Relaxed structures from a DFT study of MoOCl adsorbed on Mo/N-terminated β-Mo2N(001)

They can include metastable forms and reference structures, such as a clean host or a free molecule. Learned potentials proposed many of the starting structures, and made any amorphous part.

A slab (ClMo73N36O), relaxed in rev-vdW-DF2 with the first 72 atoms held:
111
Lattice="12.0037 0 0 -3.0009 9.0027 0 0 0 25" pbc="T T F"
Mo 1.511 1.5 6
Mo 7.512 1.5 6
Mo -1.49 4.501 6
Mo 4.511 4.501 6
Mo 1.51 7.502 6
Mo 7.512 7.502 6
N 0.01 0 6.094
N 6.012 0 6.094
N 3.011 3.001 6.094
N 9.013 3.001 6.094
N 0.01 6.002 6.094
N 6.012 6.002 6.094
Mo 4.511 1.5 6.188
Mo 10.513 1.5 6.188
Mo 1.511 4.501 6.188
Mo 7.512 4.501 6.188
Mo -1.49 7.502 6.188
Mo 4.511 7.502 6.188
Mo 3.011 0 7.997
Mo 9.013 0 7.997
Mo 0.01 3.001 7.997
Mo 6.012 3.001 7.997
Mo 3.011 6.002 7.997
Mo 9.013 6.002 7.997
N 1.511 1.5 8.091
N 7.512 1.5 8.091
N -1.49 4.501 8.091
N 4.511 4.501 8.091
N 1.51 7.502 8.091
N 7.512 7.502 8.091
Mo 0.01 0 8.185
Mo 6.012 0 8.185
Mo 3.011 3.001 8.185
Mo 9.013 3.001 8.185
Mo 0.01 6.002 8.185
Mo 6.012 6.002 8.185
Mo 4.511 1.5 9.993
Mo 10.513 1.5 9.993
Mo 1.511 4.501 9.993
Mo 7.512 4.501 9.993
Mo -1.49 7.502 9.993
Mo 4.511 7.502 9.993
N 3.011 0 10.088
N 9.013 0 10.088
N 0.01 3.001 10.088
N 6.012 3.001 10.088
N 3.011 6.002 10.088
N 9.013 6.002 10.088
Mo 1.511 1.5 10.182
Mo 7.512 1.5 10.182
Mo -1.49 4.501 10.182
Mo 4.511 4.501 10.182
Mo 1.51 7.502 10.182
Mo 7.512 7.502 10.182
Mo 0.01 0 11.99
Mo 6.012 0 11.99
Mo 3.011 3.001 11.99
Mo 9.013 3.001 11.99
Mo 0.01 6.002 11.99
Mo 6.012 6.002 11.99
N 4.511 1.5 12.084
N 10.513 1.5 12.084
N 1.511 4.501 12.084
N 7.512 4.501 12.084
N -1.49 7.502 12.084
N 4.511 7.502 12.084
Mo 3.011 0 12.178
Mo 9.013 0 12.178
Mo 0.01 3.001 12.178
Mo 6.012 3.001 12.178
Mo 3.011 6.002 12.178
Mo 9.013 6.002 12.178
N 6.006 0.008 14.04
N 2.994 3.014 14.05
N 6.013 5.999 14.023
N 0.009 0 14.054
Mo 7.51 1.477 14.148
N 9.023 2.99 14.053
Mo 4.512 4.527 14.128
N 0.009 6.007 14.057
Mo 1.524 7.513 14.144
Mo 7.498 7.49 14.129
Mo 1.495 1.511 14.161
Mo 10.556 1.54 14.242
Mo -1.481 4.495 14.164
Mo 1.462 4.469 14.242
Mo 7.513 4.485 14.25
Mo 4.516 7.499 14.243
Mo 4.5 1.526 14.251
Mo -1.492 7.506 14.267
Mo 2.991 0.011 15.974
Mo 0.005 3.005 15.989
Mo 3 2.986 16.043
Mo 6.004 3.005 15.97
Mo 9.014 3.027 16.045
Mo 9.025 6.001 15.973
Mo 0.027 0.015 16.052
Mo -0.016 5.995 16.054
Mo 5.997 6.016 16.138
Mo 3.118 6.128 16.118
Mo 5.897 8.888 16.115
Mo 3.026 8.995 16.108
N 7.519 1.56 16.272
N 4.49 4.463 16.257
N 1.439 7.518 16.258
N 7.568 7.503 16.251
N 1.494 1.521 16.352
N -1.485 4.491 16.357
Mo 4.55 7.464 17.927
O 5.815 6.181 18.156
Cl 5.942 0.074 18.658

A slab (ClMo73N36O), relaxed in rev-vdW-DF2 with the first 72 atoms held:
111
Lattice="12.0037 0 0 -3.0009 9.0027 0 0 0 25" pbc="T T F"
Mo 1.511 1.5 6
Mo 7.512 1.5 6
Mo -1.49 4.501 6
Mo 4.511 4.501 6
Mo 1.51 7.502 6
Mo 7.512 7.502 6
N 0.01 0 6.094
N 6.012 0 6.094
N 3.011 3.001 6.094
N 9.013 3.001 6.094
N 0.01 6.002 6.094
N 6.012 6.002 6.094
Mo 4.511 1.5 6.188
Mo 10.513 1.5 6.188
Mo 1.511 4.501 6.188
Mo 7.512 4.501 6.188
Mo -1.49 7.502 6.188
Mo 4.511 7.502 6.188
Mo 3.011 0 7.997
Mo 9.013 0 7.997
Mo 0.01 3.001 7.997
Mo 6.012 3.001 7.997
Mo 3.011 6.002 7.997
Mo 9.013 6.002 7.997
N 1.511 1.5 8.091
N 7.512 1.5 8.091
N -1.49 4.501 8.091
N 4.511 4.501 8.091
N 1.51 7.502 8.091
N 7.512 7.502 8.091
Mo 0.01 0 8.185
Mo 6.012 0 8.185
Mo 3.011 3.001 8.185
Mo 9.013 3.001 8.185
Mo 0.01 6.002 8.185
Mo 6.012 6.002 8.185
Mo 4.511 1.5 9.993
Mo 10.513 1.5 9.993
Mo 1.511 4.501 9.993
Mo 7.512 4.501 9.993
Mo -1.49 7.502 9.993
Mo 4.511 7.502 9.993
N 3.011 0 10.088
N 9.013 0 10.088
N 0.01 3.001 10.088
N 6.012 3.001 10.088
N 3.011 6.002 10.088
N 9.013 6.002 10.088
Mo 1.511 1.5 10.182
Mo 7.512 1.5 10.182
Mo -1.49 4.501 10.182
Mo 4.511 4.501 10.182
Mo 1.51 7.502 10.182
Mo 7.512 7.502 10.182
Mo 0.01 0 11.99
Mo 6.012 0 11.99
Mo 3.011 3.001 11.99
Mo 9.013 3.001 11.99
Mo 0.01 6.002 11.99
Mo 6.012 6.002 11.99
N 4.511 1.5 12.084
N 10.513 1.5 12.084
N 1.511 4.501 12.084
N 7.512 4.501 12.084
N -1.49 7.502 12.084
N 4.511 7.502 12.084
Mo 3.011 0 12.178
Mo 9.013 0 12.178
Mo 0.01 3.001 12.178
Mo 6.012 3.001 12.178
Mo 3.011 6.002 12.178
Mo 9.013 6.002 12.178
N 5.996 0.019 14.047
Mo 7.534 1.504 14.137
N 3.007 3.004 14.05
N 9.025 2.989 14.055
Mo 4.507 4.528 14.135
N 0.006 5.997 14.055
N 5.997 6.011 14.055
N -2.979 8.978 14.051
Mo 1.522 1.49 14.152
Mo 4.455 1.457 14.248
Mo 7.513 4.503 14.238
Mo 10.506 4.481 14.158
Mo 1.495 7.514 14.152
Mo 7.498 7.486 14.158
Mo 10.512 1.481 14.251
Mo 1.509 4.503 14.257
Mo -1.445 7.538 14.256
Mo 4.511 7.52 14.25
Mo 0.009 0.047 16.04
Mo 3.012 0.002 15.979
Mo 9.012 0.004 15.98
Mo 0.011 2.999 15.981
Mo 2.974 3.001 16.043
Mo 5.996 2.996 16.048
Mo 0.054 6.011 16.048
Mo 3.012 6.005 15.977
Mo 3.019 8.964 16.036
Mo 8.91 3.101 16.121
Mo 6.121 5.91 16.121
Mo 9.033 6.014 16.052
N 1.522 1.494 16.346
N 7.522 1.45 16.269
N -1.421 4.484 16.272
N 4.449 4.531 16.263
N 1.507 7.519 16.346
N 7.513 7.561 16.276
Mo 7.463 4.455 17.856
O 6.184 3.183 18.058
Cl 9.074 6.058 18.588
